Relaxed crystal structures

YbPt2Si2 (I4/mmm), relaxed in r2SCAN:
{"group": "I4/mmm", "cell": {"a": 4.171, "c": 9.821}, "sites": [["Yb", "2a", 0, 0, 0], ["Pt", "4d", 0, 0.5, 0.25], ["Si", "4e", 0, 0, 0.3802]]}

BaRh2Si2 (I4/mmm), relaxed in r2SCAN:
{"group": "I4/mmm", "cell": {"a": 4.105, "c": 12.236}, "sites": [["Ba", "2a", 0, 0, 0], ["Rh", "4d", 0, 0.5, 0.25], ["Si", "4e", 0, 0, 0.3443]]}

RbIr2Si2 (I4/mmm), relaxed in r2SCAN:
{"group": "I4/mmm", "cell": {"a": 4.103, "c": 12.951}, "sites": [["Rb", "2a", 0, 0, 0], ["Ir", "4d", 0, 0.5, 0.25], ["Si", "4e", 0, 0, 0.3393]]}

BaPt2Si2 (I4/mmm), relaxed in r2SCAN:
{"group": "I4/mmm", "cell": {"a": 4.34, "c": 11.512}, "sites": [["Ba", "2a", 0, 0, 0], ["Pt", "4d", 0, 0.5, 0.25], ["Si", "4e", 0, 0, 0.3447]]}

RaIr2Si2 (I4/mmm), relaxed in r2SCAN:
{"group": "I4/mmm", "cell": {"a": 4.122, "c": 12.762}, "sites": [["Ra", "2a", 0, 0, 0], ["Ir", "4d", 0, 0.5, 0.25], ["Si", "4e", 0, 0, 0.3418]]}

CsIr2Si2 (Fddd), relaxed in r2SCAN:
{"group": "Fddd", "origin": 2, "cell": {"a": 6.739, "b": 10.656, "c": 11.868}, "sites": [["Cs", "8a", 0.125, 0.125, 0.125], ["Ir", "16g", 0.125, 0.125, 0.4981], ["Si", "16f", 0.125, 0.4517, 0.125]]}
